Crystal record: LiHgSnSb2 (P-4m2)

LiHgSnSb2 was built from LiTlSnP2 (P-4m2; itself a randomly generated crystal) by replacing P by Sb, then replacing Tl by Hg.

How was it computed?
PBE: plane-wave DFT (VASP), gave the structure
PET-OMat-S: machine-learned potential, relaxed for itself

Computing times, on virtual CPUs of a shared server
Method | k-points | One run
PBE (VASP) | 8×8×5 | 2 min on 1 CPU
SCAN (VASP) | 8×8×5 | 5.4 min on 2 CPUs
PET-OMat-S | n/a | under 1 s on 1 CPU
One run is the wall time to compute the 5-atom cell from scratch, at fixed geometry with those k-points, plus any analysis of its bands, orbitals and charges, which differs between methods.

The cell's proportions changed by 37% as it relaxed. A machine-learned potential finds that this structure, once disturbed, distorts and gains at least 11 meV per atom. The density of states is a broadened average over interpolated bands, and can be 20% or more from the value at the Fermi level itself.

Where are the atoms?
The crystal is tetragonal (P-4m2). Its primitive cell in POSCAR format:
LiHgSnSb2
1.0
4.9801 0 0
0 4.9801 0
0 0 6.3684
Li Sb Sn Hg
1 2 1 1
Direct
0 0 0.5
0 0.5 0.7557
0.5 0 0.2443
0.5 0.5 0.5
0 0 0

What is known of its stability?
At 0 K, local-orbital WC in the program SIESTA finds it unstable against strain.

What does the calculation predict?
Property | PBE | PET-OMat-S
Formation energy (eV/atom) | −0.085 | −0.079
Volume per atom (Å³) | 31.59 | 31.66
Density of states at E_F (states/eV per atom) | 0.30 | n/a
Highest phonon at Γ (cm⁻¹) | n/a | 210

It has no band gap in PBE. Local-orbital WC in the program SIESTA disagrees on the highest TO phonon at Γ, giving 263 cm⁻¹.